Relaxed structures: Pn-3m Cu2O(111) on R-3m Ba3As2O8(0001)

1 cell of Cu2O(111) on 1 of Ba3As2O8(0001), with [1-10] along [1-210]; the film is strained by −4.1% and −4.1% in the plane and +6.9% along its normal. The learned potential PET-MAD placed the film on the substrate, for up to three pairs of terminations. DFT then relaxed up to 6 Å on each side of the interface, with the rest of the substrate held and the rest of the film rigid, and the same atoms of each slab alone.

The interface (6 As, 9 Ba, 36 Cu and 42 O atoms), relaxed in r2SCAN+rVV10:
93
Lattice="5.7519 0 0 -2.8759 4.9813 0 0 0 57.6" pbc="T T F"
Ba -2.872 4.979 7.074
O 2.861 0.076 7.502
O 4.256 2.444 7.509
O 1.511 2.469 7.512
As 2.876 1.66 8.102
O 2.876 4.978 9.531
Ba 0.002 3.325 9.589
O 2.876 1.651 9.798
As 0 0 11.223
O 0 1.603 11.779
O -1.488 4.18 11.779
O 1.488 4.18 11.779
Ba 2.876 1.66 12.348
Ba 0 3.321 13.994
O 1.388 0.801 14.563
O 4.364 0.801 14.563
O 2.876 3.378 14.563
As 0 0 15.142
O 0 3.321 16.573
Ba 2.876 1.66 16.705
O 0 0 16.837
As 0 3.321 18.268
O -1.388 2.519 18.847
O 1.388 2.519 18.847
O 0 4.924 18.847
Ba 0 0 19.416
Ba 2.876 1.66 21.062
O 0.039 1.728 21.531
O -1.348 4.137 21.49
O 1.414 4.128 21.714
As -0.011 3.312 22.134
Ba 0.217 0.06 23.793
O -0.267 3.221 23.785
O 2.492 1.51 23.911
As 3.051 1.744 25.505
O 4.495 0.934 25.75
O 3.114 3.385 25.837
Ba 0.264 3.437 26.271
O 1.892 1.046 26.602
O -0.939 2.626 28.308
Cu 1.962 1.045 28.563
Cu 4.768 0.987 29.036
Cu 3.375 3.412 29.041
Cu 0.373 3.366 29.349
O 1.92 4.279 29.681
O 1.907 0.945 30.502
Cu 0.485 1.749 31.413
Cu 3.325 1.763 31.393
Cu -0.982 4.288 31.406
Cu 1.935 4.283 31.504
O -0.975 2.6 32.211
O 1.911 4.263 33.322
Cu 0.475 0.111 34.058
Cu 3.349 0.113 34.059
Cu -0.966 2.602 34.061
Cu 1.913 2.603 34.061
O 1.911 0.942 34.832
O -0.965 2.603 35.906
Cu 1.91 0.941 36.677
Cu 4.789 0.943 36.678
Cu 0.475 3.432 36.674
Cu 3.349 3.434 36.675
O 1.911 4.263 37.448
O 1.911 0.943 38.522
Cu 0.473 1.773 39.292
Cu 3.351 1.771 39.29
Cu -0.963 4.264 39.294
Cu 1.91 4.262 39.293
O -0.965 2.603 40.064
O 1.911 4.263 41.138
Cu 0.475 0.111 41.907
Cu 3.349 0.113 41.908
Cu -0.966 2.602 41.91
Cu 1.913 2.603 41.91
O 1.911 0.942 42.681
O -0.965 2.603 43.755
Cu 1.91 0.941 44.526
Cu 4.789 0.943 44.527
Cu 0.475 3.432 44.523
Cu 3.349 3.434 44.525
O 1.911 4.263 45.297
O 1.908 0.942 46.345
Cu 0.458 1.775 47.076
Cu 3.358 1.776 47.076
Cu -0.969 4.251 47.077
Cu 1.914 4.258 47.15
O -0.968 2.602 47.845
O 1.907 4.258 49.002
Cu 0.513 0.134 49.691
Cu 3.3 0.134 49.689
Cu 1.909 2.547 49.693
Cu -0.961 2.592 49.735
O 1.907 0.936 50.507

The strained slab of Pn-3m Cu2O(111) alone (36 Cu and 18 O atoms), relaxed in r2SCAN+rVV10:
54
Lattice="5.7519 0 0 -2.8759 4.9813 0 0 0 35.84" pbc="T T F"
O -0.578 2.532 6.702
Cu 5.15 0.914 7.493
Cu 3.751 3.278 7.524
Cu 0.772 3.406 7.511
Cu 2.734 0.822 7.631
O 2.29 4.191 8.188
O 1.921 0.945 9.334
Cu 2.056 4.238 10.039
Cu 0.511 1.791 10.104
Cu -0.903 4.285 10.132
Cu 3.354 1.748 10.15
O -0.94 2.604 10.851
O 1.939 4.266 11.89
Cu 0.505 0.113 12.676
Cu 3.378 0.114 12.677
Cu -0.937 2.603 12.679
Cu 1.942 2.605 12.679
O 1.941 0.944 13.45
O -0.935 2.604 14.524
Cu 1.939 0.943 15.295
Cu 4.818 0.945 15.296
Cu 0.505 3.433 15.292
Cu 3.378 3.435 15.294
O 1.941 4.265 16.066
O 1.941 0.944 17.14
Cu 0.502 1.775 17.91
Cu 3.381 1.773 17.909
Cu -0.934 4.266 17.912
Cu 1.939 4.264 17.912
O -0.935 2.604 18.683
O 1.941 4.265 19.756
Cu 0.505 0.113 20.525
Cu 3.378 0.114 20.527
Cu -0.937 2.603 20.528
Cu 1.942 2.605 20.529
O 1.941 0.944 21.299
O -0.935 2.604 22.373
Cu 1.939 0.943 23.144
Cu 4.818 0.945 23.145
Cu 0.505 3.433 23.141
Cu 3.378 3.435 23.143
O 1.941 4.265 23.915
O 1.938 0.943 24.963
Cu 0.487 1.777 25.694
Cu 3.387 1.777 25.694
Cu -0.939 4.252 25.695
Cu 1.944 4.26 25.768
O -0.939 2.604 26.463
O 1.936 4.259 27.62
Cu 0.542 0.135 28.309
Cu 3.33 0.136 28.307
Cu 1.939 2.549 28.311
Cu -0.931 2.594 28.354
O 1.936 0.938 29.125
